Relaxed crystal structures

HfRuSi (Ima2), relaxed in PBE:
{"group": "Ima2", "cell": {"a": 7.382, "b": 11.498, "c": 6.669}, "sites": [["Hf", "4b", 0.25, 0.0028, 0], ["Hf", "4b", 0.25, 0.2189, 0.3581], ["Hf", "4b", 0.25, 0.6979, 0.8801], ["Ru", "4a", 0, 0, 0.3355], ["Ru", "8c", 0.0252, 0.6236, 0.2049], ["Si", "4b", 0.25, 0.0228, 0.5881], ["Si", "8c", 0.0054, 0.6674, 0.5796]]}

TaRuSi (Ima2), relaxed in PBE:
{"group": "Ima2", "cell": {"a": 7.294, "b": 11.2, "c": 6.508}, "sites": [["Ta", "4b", 0.25, 0.0014, 0], ["Ta", "4b", 0.25, 0.2191, 0.3616], ["Ta", "4b", 0.25, 0.6958, 0.8757], ["Ru", "4a", 0, 0, 0.3329], ["Ru", "8c", 0.0331, 0.6243, 0.2045], ["Si", "4b", 0.25, 0.0289, 0.5849], ["Si", "8c", 0.0037, 0.6669, 0.5796]]}

TaRuSi (Pnma), relaxed in PBE:
{"group": "Pnma", "cell": {"a": 6.315, "b": 3.867, "c": 7.29}, "sites": [["Ta", "4c", 0.021, 0.25, 0.6817], ["Ru", "4c", 0.1531, 0.25, 0.0619], ["Si", "4c", 0.7737, 0.25, 0.1228]]}

ZrRuGe (Ima2), relaxed in PBE:
{"group": "Ima2", "cell": {"a": 7.544, "b": 11.72, "c": 6.806}, "sites": [["Zr", "4b", 0.25, 0.0017, 0], ["Zr", "4b", 0.25, 0.2215, 0.354], ["Zr", "4b", 0.25, 0.6964, 0.8824], ["Ru", "4a", 0, 0, 0.3373], ["Ru", "8c", 0.0299, 0.6231, 0.2048], ["Ge", "4b", 0.25, 0.0274, 0.5886], ["Ge", "8c", 0.0055, 0.6674, 0.5798]]}

LuTaRu2 (Fm-3m), relaxed in PBE:
{"group": "Fm-3m", "cell": {"a": 6.477}, "sites": [["Lu", "4a", 0, 0, 0], ["Ta", "4b", 0.5, 0.5, 0.5], ["Ru", "8c", 0.25, 0.25, 0.25]]}

Lu2WRu3 (P-3m1), relaxed in PBE:
{"group": "P-3m1", "cell": {"a": 4.569, "c": 5.683}, "sites": [["W", "1a", 0, 0, 0], ["Lu", "2d", "1/3", "2/3", 0.6653], ["Ru", "2d", "1/3", "2/3", 0.147], ["Ru", "1b", 0, 0, 0.5]]}

Lu2RuZn (Fm-3m), relaxed in PBE:
{"group": "Fm-3m", "cell": {"a": 6.807}, "sites": [["Ru", "4a", 0, 0, 0], ["Zn", "4b", 0.5, 0.5, 0.5], ["Lu", "8c", 0.25, 0.25, 0.25]]}
